Relaxed structures from a DFT study of interstitial C at the Σ5 (210)[001] symmetric tilt grain boundary in L12 Al3Sc

They can include metastable forms and reference structures, such as a clean host or a free molecule. Learned potentials proposed many of the starting structures, and made any amorphous part.

A periodic cell (Al126CSc42), relaxed in r2SCAN with the first 24 atoms held:
169
Lattice="12.2598 0 0 0 9.1379 0 0 0 26.415" pbc="T T T"
Al 2.043 1.541 0.216
Al 6.13 1.541 0.216
Al 10.217 1.541 0.216
Sc 0 8.482 0.871
Sc 4.087 8.482 0.871
Sc 8.173 8.482 0.871
Al 2.043 4.019 1.262
Al 6.13 4.019 1.262
Al 10.217 4.019 1.262
Al 0 2.273 1.929
Al 4.087 2.273 1.929
Al 8.173 2.273 1.929
Al 0 6.841 24.487
Al 4.087 6.841 24.487
Al 8.173 6.841 24.487
Al 2.043 8.588 25.153
Al 6.13 8.588 25.153
Al 10.217 8.588 25.153
Sc 0 3.913 25.544
Sc 4.087 3.913 25.544
Sc 8.173 3.913 25.544
Al 2.043 6.11 26.199
Al 6.13 6.11 26.199
Al 10.217 6.11 26.199
Al 2.045 6.926 2.257
Al 6.127 6.922 2.253
Al 10.223 6.923 2.253
Al 2.044 0.463 2.856
Al 6.13 0.461 2.856
Al 10.217 0.461 2.857
Sc 0.004 5.029 2.979
Sc 4.082 5.028 2.978
Sc 8.174 5.026 2.968
Al 0.002 7.796 3.831
Al 4.084 7.795 3.831
Al 8.173 7.794 3.818
Al 2.042 3.201 3.886
Al 6.128 3.201 3.879
Al 10.215 3.201 3.879
Sc -0.001 1.387 4.737
Sc 4.086 1.387 4.736
Sc 8.172 1.385 4.742
Al 2.043 5.933 4.83
Al 6.126 5.923 4.808
Al 10.219 5.924 4.808
Al 6.131 8.683 5.64
Al 10.215 8.684 5.641
Al 0.003 4.108 5.712
Al 4.082 4.108 5.712
Al 8.171 4.111 5.692
Al 2.043 8.704 5.669
Al 2.043 2.254 6.605
Al 6.133 2.285 6.595
Al 10.212 2.284 6.596
Sc 8.173 6.847 6.581
Sc 4.088 6.855 6.616
Sc 12.257 6.854 6.616
Al 4.13 0.464 7.468
Al 8.174 0.456 7.501
Al 12.217 0.464 7.468
Al 2.043 5.006 7.589
Al 6.13 5.018 7.553
Al 10.216 5.019 7.553
Sc 8.173 3.192 8.44
Al 2.042 7.786 8.399
Al 6.169 7.757 8.383
Al 10.176 7.758 8.382
Sc 4.091 3.168 8.466
Sc 12.254 3.169 8.467
Al 2.043 1.389 9.336
Al 6.172 1.396 9.327
Al 10.174 1.397 9.328
Al 4.098 5.893 9.385
Al 8.173 5.903 9.359
Al 12.246 5.893 9.386
C 2.043 8.709 10.196
Sc 4.215 8.687 10.24
Sc 12.13 8.69 10.238
Al 2.042 4.125 10.348
Al 6.133 4.102 10.346
Al 10.209 4.104 10.346
Sc 8.171 8.684 10.257
Al 6.16 6.739 10.943
Al 10.181 6.742 10.945
Al 2.042 6.852 10.977
Al 4.102 2.329 11.302
Al 8.171 2.34 11.283
Al 12.24 2.328 11.303
Al 2.042 0.524 11.953
Al 6.165 0.628 11.977
Al 10.178 0.625 11.976
Sc 0.017 5.251 12.341
Sc 4.07 5.25 12.341
Sc 8.172 5.233 12.358
Al 2.038 3.034 12.967
Al 6.132 3.068 13.016
Al 10.204 3.066 13.017
Al 6.126 7.625 13.39
Al 10.224 7.625 13.393
Al 2.044 7.582 13.499
Sc 0.001 0.667 14.078
Sc 4.085 0.667 14.079
Sc 8.174 0.678 14.112
Al 2.044 5.114 14.502
Al 6.119 5.16 14.476
Al 10.229 5.16 14.476
Al 0.006 6.877 15.149
Al 4.08 6.876 15.149
Al 8.173 6.889 15.124
Al 2.044 2.233 15.441
Al 6.125 2.224 15.476
Al 10.223 2.224 15.477
Al 2.045 8.692 16.087
Al 6.126 8.69 16.07
Al 10.226 8.69 16.07
Sc 4.092 4.123 16.194
Sc 8.174 4.129 16.168
Sc 12.255 4.123 16.195
Al 0.01 1.354 17.039
Al 4.076 1.354 17.039
Al 8.174 1.361 17.045
Al 2.044 5.949 17.103
Al 6.132 5.949 17.098
Al 10.217 5.949 17.099
Sc 8.174 7.765 17.947
Al 2.043 3.217 18.024
Al 6.133 3.224 18.025
Al 10.214 3.224 18.026
Sc -0.001 7.763 17.962
Sc 4.088 7.763 17.962
Al 2.043 0.459 18.869
Al 6.13 0.464 18.856
Al 10.216 0.464 18.857
Al 0 5.034 18.921
Al 4.085 5.035 18.921
Al 8.173 5.035 18.913
Sc 0 2.292 19.817
Sc 4.086 2.291 19.816
Sc 8.173 2.293 19.817
Al 2.042 6.859 19.818
Al 6.131 6.861 19.814
Al 10.214 6.861 19.814
Al -0.001 8.687 20.713
Al 4.086 8.687 20.713
Al 8.174 8.687 20.709
Al 2.043 4.121 20.77
Al 6.13 4.122 20.769
Al 10.215 4.122 20.769
Al 2.042 1.361 21.606
Al 6.13 1.362 21.605
Al 10.216 1.362 21.605
Sc 4.087 5.959 21.673
Sc 8.173 5.959 21.672
Sc 12.257 5.959 21.673
Al 2.041 7.772 22.535
Al 6.129 7.772 22.535
Al 10.214 7.773 22.535
Al 0 3.227 22.589
Al 4.086 3.227 22.589
Al 8.173 3.228 22.589
Sc -0.001 0.459 23.443
Sc 4.087 0.459 23.442
Sc 8.173 0.459 23.441
Al 2.04 5.03 23.555
Al 6.128 5.03 23.556
Al 10.212 5.031 23.556
Al 2.043 2.356 24.162
Al 6.13 2.357 24.162
Al 10.215 2.357 24.163

A periodic cell (Al126CSc42), relaxed in r2SCAN with the first 24 atoms held:
169
Lattice="12.2598 0 0 0 9.1379 0 0 0 26.415" pbc="T T T"
Al 2.043 1.541 0.216
Al 6.13 1.541 0.216
Al 10.217 1.541 0.216
Sc 0 8.482 0.871
Sc 4.087 8.482 0.871
Sc 8.173 8.482 0.871
Al 2.043 4.019 1.262
Al 6.13 4.019 1.262
Al 10.217 4.019 1.262
Al 0 2.273 1.929
Al 4.087 2.273 1.929
Al 8.173 2.273 1.929
Al 0 6.841 24.487
Al 4.087 6.841 24.487
Al 8.173 6.841 24.487
Al 2.043 8.588 25.153
Al 6.13 8.588 25.153
Al 10.217 8.588 25.153
Sc 0 3.913 25.544
Sc 4.087 3.913 25.544
Sc 8.173 3.913 25.544
Al 2.043 6.11 26.199
Al 6.13 6.11 26.199
Al 10.217 6.11 26.199
Al 2.044 6.928 2.252
Al 6.131 6.927 2.252
Al 10.218 6.928 2.252
Al 2.044 0.465 2.858
Al 6.13 0.465 2.859
Al 10.217 0.466 2.858
Sc 0 5.03 2.969
Sc 4.087 5.031 2.967
Sc 8.173 5.03 2.967
Al 0 7.798 3.824
Al 4.086 7.798 3.824
Al 8.173 7.798 3.824
Al 2.041 3.204 3.879
Al 6.128 3.204 3.88
Al 10.215 3.203 3.879
Sc 4.085 1.391 4.742
Sc 8.172 1.391 4.742
Sc 12.258 1.391 4.742
Al 2.043 5.93 4.806
Al 6.13 5.931 4.807
Al 10.216 5.931 4.807
Al 2.043 8.693 5.644
Al 6.129 8.692 5.645
Al 10.214 8.692 5.643
Al 4.085 4.117 5.699
Al 8.171 4.117 5.7
Al 12.258 4.117 5.7
Al 2.042 2.291 6.597
Al 6.129 2.291 6.598
Al 10.215 2.291 6.597
Sc -0.001 6.861 6.596
Sc 4.087 6.86 6.596
Sc 8.171 6.86 6.596
Al 0 0.466 7.495
Al 4.086 0.465 7.497
Al 8.173 0.464 7.498
Al 2.044 5.029 7.549
Al 6.13 5.028 7.548
Al 10.215 5.029 7.551
Sc 4.089 3.191 8.449
Sc 8.169 3.191 8.45
Al 2.044 7.792 8.385
Al 6.129 7.793 8.392
Al 10.214 7.791 8.386
Sc -0.001 3.191 8.45
Al 2.045 1.377 9.312
Al 6.129 1.379 9.321
Al 10.214 1.377 9.313
Al -0.001 5.917 9.365
Al 4.088 5.92 9.367
Al 8.168 5.92 9.367
Sc 4.085 8.69 10.238
Sc 8.172 8.69 10.24
Sc 12.258 8.691 10.232
Al 2.043 4.115 10.332
Al 6.127 4.119 10.34
Al 10.212 4.115 10.332
Al 2.041 6.781 10.917
Al 6.126 6.791 10.946
Al 10.214 6.778 10.916
Al 4.091 2.318 11.272
Al 8.163 2.319 11.271
Al 12.258 2.319 11.272
Al 2.048 0.592 11.928
Al 6.127 0.587 11.942
Al 10.209 0.594 11.928
Sc -0.001 5.247 12.33
Sc 4.079 5.248 12.331
Sc 8.177 5.247 12.33
Al 2.057 3.068 12.969
Al 6.123 3.055 12.997
Al 10.194 3.069 12.97
Al 10.152 7.594 13.349
Al 2.108 7.593 13.351
Al 6.132 7.628 13.412
Sc -0.001 0.776 14.044
Sc 4.076 0.689 14.079
Sc 8.179 0.691 14.078
Al 2.036 5.16 14.482
Al 6.128 5.16 14.457
Al 10.222 5.162 14.481
Al 0 6.876 15.094
Al 4.079 6.885 15.128
Al 8.179 6.886 15.128
Al 6.128 2.235 15.465
Al 2.079 2.294 15.45
Al 10.181 2.294 15.451
C 12.259 8.722 15.94
Al 2.038 8.706 16.041
Al 10.221 8.708 16.041
Al 6.13 8.708 16.065
Sc -0.001 4.131 16.188
Sc 4.103 4.145 16.18
Sc 8.156 4.144 16.179
Al 4.079 1.382 17.043
Al 8.178 1.381 17.041
Al 12.258 1.353 16.998
Al 2.063 5.928 17.107
Al 10.196 5.928 17.107
Al 6.13 5.965 17.088
Sc 4.077 7.773 17.943
Sc 8.181 7.773 17.944
Al 2.058 3.218 18.023
Al 6.129 3.227 18.021
Al 10.201 3.217 18.021
Sc 0 7.736 17.97
Al 6.129 0.471 18.85
Al 2.055 0.469 18.872
Al 10.204 0.468 18.872
Al -0.001 5.001 18.925
Al 4.09 5.045 18.918
Al 8.166 5.044 18.918
Sc -0.001 2.271 19.805
Sc 4.09 2.299 19.817
Sc 8.168 2.298 19.817
Al 2.056 6.854 19.828
Al 6.129 6.865 19.812
Al 10.203 6.853 19.829
Al 0 8.68 20.726
Al 4.088 8.686 20.708
Al 8.172 8.686 20.707
Al 2.043 4.119 20.769
Al 6.128 4.127 20.771
Al 10.215 4.118 20.769
Al 2.043 1.36 21.605
Al 6.129 1.361 21.606
Al 10.216 1.36 21.604
Sc 4.09 5.958 21.678
Sc 8.168 5.957 21.677
Sc 12.259 5.955 21.667
Al 2.041 7.77 22.536
Al 6.128 7.774 22.533
Al 10.215 7.769 22.537
Al -0.001 3.223 22.587
Al 4.085 3.228 22.59
Al 8.174 3.227 22.59
Sc 0 0.46 23.448
Sc 4.086 0.459 23.441
Sc 8.174 0.459 23.44
Al 2.039 5.03 23.555
Al 6.127 5.031 23.556
Al 10.214 5.03 23.556
Al 2.043 2.357 24.163
Al 6.129 2.356 24.161
Al 10.216 2.357 24.163

A periodic cell (Al126CSc42), relaxed in r2SCAN with the first 24 atoms held:
169
Lattice="12.2598 0 0 0 9.1379 0 0 0 26.415" pbc="T T T"
Al 2.043 1.541 0.216
Al 6.13 1.541 0.216
Al 10.217 1.541 0.216
Sc 0 8.482 0.871
Sc 4.087 8.482 0.871
Sc 8.173 8.482 0.871
Al 2.043 4.019 1.262
Al 6.13 4.019 1.262
Al 10.217 4.019 1.262
Al 0 2.273 1.929
Al 4.087 2.273 1.929
Al 8.173 2.273 1.929
Al 0 6.841 24.487
Al 4.087 6.841 24.487
Al 8.173 6.841 24.487
Al 2.043 8.588 25.153
Al 6.13 8.588 25.153
Al 10.217 8.588 25.153
Sc 0 3.913 25.544
Sc 4.087 3.913 25.544
Sc 8.173 3.913 25.544
Al 2.043 6.11 26.199
Al 6.13 6.11 26.199
Al 10.217 6.11 26.199
Al 2.045 6.932 2.251
Al 6.132 6.933 2.25
Al 10.218 6.932 2.251
Al 2.047 0.469 2.855
Al 6.13 0.472 2.854
Al 10.215 0.469 2.855
Sc 0.001 5.037 2.963
Sc 4.089 5.039 2.962
Sc 8.171 5.038 2.962
Al 0 7.806 3.822
Al 4.085 7.806 3.821
Al 8.174 7.806 3.821
Al 2.047 3.216 3.874
Al 6.128 3.214 3.879
Al 10.211 3.216 3.874
Sc -0.001 1.407 4.721
Sc 4.089 1.4 4.735
Sc 8.168 1.4 4.735
Al 2.043 5.943 4.804
Al 6.13 5.94 4.805
Al 10.216 5.943 4.804
Al 2.046 8.704 5.631
Al 6.129 8.705 5.643
Al 10.213 8.704 5.632
Al 4.089 4.129 5.697
Al 8.169 4.13 5.697
Al 12.258 4.133 5.694
Al 2.053 2.311 6.583
Al 6.129 2.304 6.595
Al 10.206 2.312 6.583
Sc 0 6.878 6.607
Sc 4.094 6.872 6.593
Sc 8.164 6.873 6.593
Al 0 0.497 7.432
Al 4.095 0.485 7.488
Al 8.165 0.484 7.488
Al 2.05 5.044 7.548
Al 10.21 5.044 7.547
Al 6.13 5.048 7.555
Sc 0 3.203 8.423
Al 2.068 7.796 8.363
Al 6.129 7.813 8.395
Al 10.19 7.796 8.363
Sc 4.099 3.22 8.455
Sc 8.161 3.22 8.454
Al 2.071 1.42 9.272
Al 6.13 1.397 9.322
Al 10.189 1.42 9.272
Al 12.258 5.914 9.382
Al 4.086 5.952 9.382
Al 8.172 5.953 9.382
Sc -0.001 8.74 10.112
Sc 4.056 8.721 10.236
Sc 8.2 8.722 10.235
Al 2.051 4.128 10.348
Al 6.129 4.136 10.346
Al 10.205 4.128 10.349
Al 2.023 6.817 10.958
Al 6.128 6.83 10.952
Al 10.231 6.816 10.959
Al 4.076 2.329 11.268
Al 8.179 2.329 11.268
Al -0.001 2.46 11.256
Al 6.128 0.561 11.944
Al 1.956 0.513 11.968
Al 10.3 0.511 11.968
C -0.001 0.615 12.031
Sc 4.108 5.245 12.34
Sc 8.15 5.243 12.34
Sc 12.258 5.273 12.38
Al 6.125 3.038 12.991
Al 2.107 3.086 12.986
Al 10.146 3.084 12.985
Al 6.129 7.599 13.438
Al 2.127 7.545 13.48
Al 10.132 7.545 13.482
Sc 4.061 0.667 14.064
Sc 8.195 0.666 14.065
Sc 12.257 0.561 14.199
Al 2.067 5.109 14.508
Al 6.129 5.115 14.492
Al 10.193 5.107 14.509
Al 12.258 6.834 15.143
Al 4.102 6.844 15.167
Al 8.154 6.845 15.166
Al 2.042 2.212 15.459
Al 6.129 2.199 15.46
Al 10.217 2.213 15.459
Al 2.068 8.659 16.107
Al 6.13 8.668 16.076
Al 10.193 8.659 16.107
Sc -0.001 4.101 16.203
Sc 4.095 4.091 16.209
Sc 8.162 4.09 16.209
Al 4.088 1.325 17.041
Al 8.169 1.325 17.04
Al 12.259 1.338 17.063
Al 2.05 5.923 17.112
Al 6.129 5.919 17.12
Al 10.21 5.921 17.114
Al 2.043 3.199 18.035
Al 6.129 3.189 18.032
Al 10.214 3.199 18.035
Sc -0.001 7.738 17.958
Sc 4.093 7.737 17.978
Sc 8.165 7.737 17.978
Al 2.044 0.437 18.873
Al 6.129 0.443 18.867
Al 10.214 0.436 18.874
Al 4.083 5.012 18.932
Al 8.173 5.012 18.932
Al 12.259 5.016 18.929
Sc 4.087 2.272 19.822
Sc 8.171 2.272 19.822
Sc 12.259 2.275 19.824
Al 2.042 6.842 19.825
Al 6.128 6.843 19.829
Al 10.215 6.842 19.825
Al -0.001 8.671 20.715
Al 4.084 8.672 20.72
Al 8.174 8.671 20.72
Al 2.043 4.106 20.777
Al 6.129 4.105 20.778
Al 10.215 4.106 20.777
Al 2.043 1.349 21.611
Al 6.129 1.349 21.612
Al 10.214 1.348 21.611
Sc -0.001 5.946 21.68
Sc 4.086 5.946 21.68
Sc 8.171 5.946 21.68
Al 2.041 7.762 22.539
Al 6.128 7.763 22.541
Al 10.214 7.762 22.539
Al -0.001 3.218 22.593
Al 4.086 3.218 22.593
Al 8.172 3.217 22.594
Sc -0.001 0.452 23.444
Sc 4.086 0.453 23.446
Sc 8.173 0.453 23.445
Al 2.04 5.024 23.559
Al 6.127 5.024 23.56
Al 10.213 5.023 23.559
Al 2.042 2.351 24.165
Al 6.129 2.351 24.166
Al 10.215 2.351 24.165

A periodic cell (Al126CSc42), relaxed in r2SCAN with the first 24 atoms held:
169
Lattice="12.2598 0 0 0 9.1379 0 0 0 26.415" pbc="T T T"
Al 2.043 1.541 0.216
Al 6.13 1.541 0.216
Al 10.217 1.541 0.216
Sc 0 8.482 0.871
Sc 4.087 8.482 0.871
Sc 8.173 8.482 0.871
Al 2.043 4.019 1.262
Al 6.13 4.019 1.262
Al 10.217 4.019 1.262
Al 0 2.273 1.929
Al 4.087 2.273 1.929
Al 8.173 2.273 1.929
Al 0 6.841 24.487
Al 4.087 6.841 24.487
Al 8.173 6.841 24.487
Al 2.043 8.588 25.153
Al 6.13 8.588 25.153
Al 10.217 8.588 25.153
Sc 0 3.913 25.544
Sc 4.087 3.913 25.544
Sc 8.173 3.913 25.544
Al 2.043 6.11 26.199
Al 6.13 6.11 26.199
Al 10.217 6.11 26.199
Al 2.045 6.912 2.257
Al 6.13 6.913 2.256
Al 10.22 6.913 2.256
Al 10.219 0.45 2.861
Al 2.044 0.451 2.862
Al 6.129 0.451 2.861
Sc 0 5.014 2.977
Sc 4.087 5.014 2.976
Sc 8.174 5.015 2.981
Al 0.004 7.777 3.833
Al 4.083 7.778 3.833
Al 8.173 7.78 3.825
Al 2.042 3.184 3.884
Al 6.125 3.181 3.881
Al 10.218 3.182 3.882
Sc 0.005 1.366 4.748
Sc 4.08 1.366 4.749
Sc 8.172 1.365 4.746
Al 2.044 5.901 4.816
Al 6.125 5.905 4.814
Al 10.22 5.906 4.814
Al 6.122 8.662 5.646
Al 10.223 8.662 5.648
Al 0 4.083 5.71
Al 4.084 4.083 5.71
Al 8.172 4.088 5.704
Al 2.042 8.66 5.671
Al 2.042 2.257 6.615
Al 6.12 2.254 6.603
Al 10.224 2.254 6.602
Sc 0.007 6.818 6.612
Sc 4.078 6.818 6.613
Sc 8.173 6.833 6.589
Al 0.01 0.417 7.515
Al 4.076 0.416 7.516
Al 8.173 0.427 7.485
Al 2.044 4.988 7.563
Al 6.126 4.989 7.554
Al 10.22 4.989 7.553
Sc 8.172 3.146 8.444
Al 2.042 7.711 8.429
Al 6.122 7.745 8.39
Al 10.222 7.747 8.39
Sc 4.078 3.149 8.478
Sc 0.008 3.151 8.478
Al 2.043 1.295 9.325
Al 6.122 1.328 9.313
Al 10.225 1.329 9.313
Al 8.171 5.882 9.346
Al 0.007 5.872 9.385
Al 4.078 5.872 9.386
Sc 8.171 8.653 10.197
Al 6.158 4.07 10.309
Al 10.184 4.07 10.308
Sc 0.019 8.596 10.279
Sc 4.064 8.597 10.28
Al 2.042 4.011 10.408
Al 6.165 6.766 10.936
Al 10.175 6.766 10.935
Al 2.041 6.647 11.14
Al 8.172 2.258 11.247
Al 4.131 2.221 11.265
Al 12.211 2.22 11.264
Al 6.15 0.527 11.923
Al 10.196 0.525 11.923
Al 2.043 0.631 11.925
C 2.041 4.9 12.296
Sc 4.254 5.131 12.306
Sc 12.087 5.127 12.3
Sc 8.173 5.17 12.309
Al 2.037 2.996 12.992
Al 6.176 2.998 12.998
Al 10.164 2.997 12.998
Al 6.143 7.609 13.421
Al 10.209 7.608 13.421
Al 2.051 7.856 13.539
Sc 8.175 0.717 14.077
Sc 4.122 0.781 14.074
Sc 12.227 0.78 14.074
Al 2.044 5.29 14.326
Al 6.165 5.136 14.479
Al 10.185 5.137 14.48
Al 0.002 6.939 15.102
Al 4.089 6.938 15.103
Al 8.174 6.91 15.146
Al 2.044 2.328 15.448
Al 6.143 2.281 15.484
Al 10.208 2.28 15.485
Al 6.137 8.735 16.066
Al 10.217 8.736 16.066
Al 2.047 8.801 16.099
Sc 0.016 4.196 16.156
Sc 4.073 4.196 16.155
Sc 8.175 4.164 16.218
Al 0.005 1.419 17.034
Al 4.083 1.419 17.033
Al 8.175 1.393 17.05
Al 2.045 6.016 17.072
Al 6.131 5.998 17.086
Al 10.221 5.998 17.088
Sc 0 7.812 17.945
Sc 4.089 7.813 17.944
Al 2.044 3.285 18.006
Al 6.124 3.271 18.029
Al 10.225 3.272 18.03
Sc 8.174 7.805 17.961
Al 2.044 0.51 18.857
Al 6.129 0.505 18.856
Al 10.22 0.504 18.857
Al 0.004 5.08 18.906
Al 4.082 5.081 18.905
Al 8.174 5.077 18.923
Sc 0.005 2.334 19.81
Sc 4.082 2.334 19.809
Sc 8.173 2.331 19.817
Al 2.044 6.896 19.799
Al 6.128 6.898 19.809
Al 10.22 6.897 19.81
Al 0.003 8.72 20.707
Al 4.085 8.72 20.707
Al 8.174 8.72 20.712
Al 2.043 4.16 20.762
Al 6.127 4.155 20.768
Al 10.219 4.155 20.769
Al 2.044 1.395 21.604
Al 6.129 1.389 21.604
Al 10.217 1.39 21.605
Sc 0.001 5.987 21.668
Sc 4.086 5.987 21.667
Sc 8.173 5.985 21.669
Al 2.042 7.796 22.529
Al 6.127 7.795 22.532
Al 10.216 7.795 22.532
Al 4.086 3.25 22.586
Al 8.173 3.248 22.588
Al 0 3.251 22.586
Sc 0.001 0.476 23.445
Sc 4.085 0.476 23.446
Sc 8.173 0.474 23.449
Al 2.041 5.047 23.552
Al 6.126 5.045 23.552
Al 10.215 5.046 23.552
Al 2.043 2.373 24.162
Al 6.128 2.371 24.161
Al 10.217 2.372 24.161

A periodic cell (Al126CSc42), relaxed in r2SCAN with the first 24 atoms held:
169
Lattice="12.2598 0 0 0 9.1379 0 0 0 26.415" pbc="T T T"
Al 2.043 1.541 0.216
Al 6.13 1.541 0.216
Al 10.217 1.541 0.216
Sc 0 8.482 0.871
Sc 4.087 8.482 0.871
Sc 8.173 8.482 0.871
Al 2.043 4.019 1.262
Al 6.13 4.019 1.262
Al 10.217 4.019 1.262
Al 0 2.273 1.929
Al 4.087 2.273 1.929
Al 8.173 2.273 1.929
Al 0 6.841 24.487
Al 4.087 6.841 24.487
Al 8.173 6.841 24.487
Al 2.043 8.588 25.153
Al 6.13 8.588 25.153
Al 10.217 8.588 25.153
Sc 0 3.913 25.544
Sc 4.087 3.913 25.544
Sc 8.173 3.913 25.544
Al 2.043 6.11 26.199
Al 6.13 6.11 26.199
Al 10.217 6.11 26.199
Al 2.044 6.935 2.256
Al 6.131 6.928 2.254
Al 10.219 6.935 2.256
Al 2.042 0.47 2.864
Al 6.13 0.463 2.858
Al 10.219 0.469 2.866
Sc 0 5.045 2.957
Sc 4.087 5.031 2.967
Sc 8.173 5.032 2.967
Al -0.001 7.812 3.848
Al 4.086 7.8 3.825
Al 8.173 7.8 3.825
Al 2.038 3.207 3.877
Al 6.128 3.205 3.882
Al 10.218 3.206 3.876
Sc 4.085 1.388 4.744
Sc 8.173 1.388 4.744
Sc -0.001 1.396 4.769
Al 2.043 5.941 4.809
Al 6.129 5.928 4.805
Al 10.215 5.941 4.809
Al 6.129 8.692 5.646
Al -0.001 4.14 5.665
Al 4.091 4.116 5.703
Al 8.167 4.115 5.703
Al 2.052 8.701 5.673
Al 10.207 8.701 5.674
Al 2.059 2.297 6.583
Al 6.129 2.287 6.6
Al 10.199 2.297 6.582
Sc -0.001 6.863 6.623
Sc 4.098 6.865 6.595
Sc 8.161 6.864 6.595
Al 4.066 0.456 7.494
Al 8.193 0.455 7.495
Al 2.072 5.052 7.544
Al 10.187 5.053 7.544
Al 0.001 0.46 7.557
Al 6.13 5.019 7.552
Sc 12.258 3.276 8.394
Al 2.062 7.758 8.412
Al 6.13 7.786 8.397
Al 10.197 7.757 8.412
Sc 4.08 3.177 8.46
Sc 8.179 3.176 8.46
Al 6.131 1.371 9.324
C 0.001 1.347 9.411
Al 2.028 1.366 9.352
Al 10.233 1.366 9.352
Al 0 5.921 9.387
Al 4.112 5.911 9.371
Al 8.149 5.911 9.37
Sc 4.085 8.69 10.241
Sc 8.174 8.689 10.241
Al 2.075 4.121 10.348
Al 6.129 4.108 10.341
Al 10.185 4.121 10.348
Sc 0.001 8.584 10.438
Al 2.098 6.734 10.961
Al 10.16 6.734 10.962
Al 6.13 6.786 10.959
Al 0 2.276 11.26
Al 4.095 2.314 11.296
Al 8.165 2.313 11.296
Al 6.129 0.555 11.947
Al 2.105 0.574 12.003
Al 10.156 0.575 12.005
Sc 0.001 5.214 12.303
Sc 4.112 5.199 12.346
Sc 8.149 5.199 12.345
Al 2.044 3.042 12.974
Al 6.128 3.024 13.011
Al 10.213 3.041 12.973
Al 2.037 7.593 13.413
Al 6.132 7.599 13.429
Al 10.22 7.593 13.413
Sc 0 0.665 14.066
Sc 4.105 0.672 14.095
Sc 8.154 0.674 14.095
Al 2.047 5.124 14.466
Al 6.131 5.126 14.485
Al 10.214 5.123 14.466
Al 4.086 6.867 15.132
Al 8.174 6.867 15.133
Al 12.258 6.869 15.13
Al 2.045 2.225 15.455
Al 6.131 2.224 15.481
Al 10.216 2.226 15.454
Al 2.044 8.687 16.065
Al 6.132 8.684 16.073
Al 10.22 8.687 16.065
Sc 0 4.118 16.177
Sc 4.082 4.118 16.185
Sc 8.179 4.118 16.186
Al 0 1.351 17.03
Al 4.083 1.353 17.043
Al 8.178 1.353 17.043
Al 2.043 5.944 17.088
Al 6.131 5.945 17.096
Al 10.219 5.945 17.088
Sc 4.084 7.76 17.95
Al 2.041 3.217 18.019
Al 6.13 3.22 18.028
Al 10.219 3.217 18.02
Sc 0 7.758 17.95
Sc 8.176 7.76 17.95
Al 2.041 0.458 18.856
Al 6.13 0.459 18.857
Al 10.219 0.459 18.856
Al -0.001 5.032 18.913
Al 4.084 5.032 18.917
Al 8.174 5.033 18.917
Sc 0 2.29 19.811
Sc 4.085 2.29 19.814
Sc 8.174 2.29 19.814
Al 2.042 6.858 19.811
Al 6.13 6.858 19.81
Al 10.217 6.858 19.81
Al 0 8.684 20.707
Al 4.086 8.684 20.708
Al 8.174 8.684 20.708
Al 2.042 4.121 20.767
Al 6.129 4.12 20.769
Al 10.217 4.121 20.766
Al 2.042 1.36 21.603
Al 6.13 1.359 21.604
Al 10.216 1.359 21.603
Sc -0.001 5.957 21.671
Sc 4.085 5.958 21.67
Sc 8.173 5.958 21.67
Al 2.041 7.771 22.533
Al 6.128 7.772 22.532
Al 10.215 7.77 22.534
Al -0.001 3.227 22.587
Al 4.086 3.227 22.588
Al 8.173 3.227 22.588
Sc 0 0.458 23.439
Sc 4.086 0.457 23.441
Sc 8.173 0.457 23.44
Al 2.04 5.03 23.555
Al 6.128 5.03 23.554
Al 10.213 5.031 23.555
Al 2.043 2.356 24.161
Al 6.129 2.356 24.161
Al 10.216 2.356 24.161
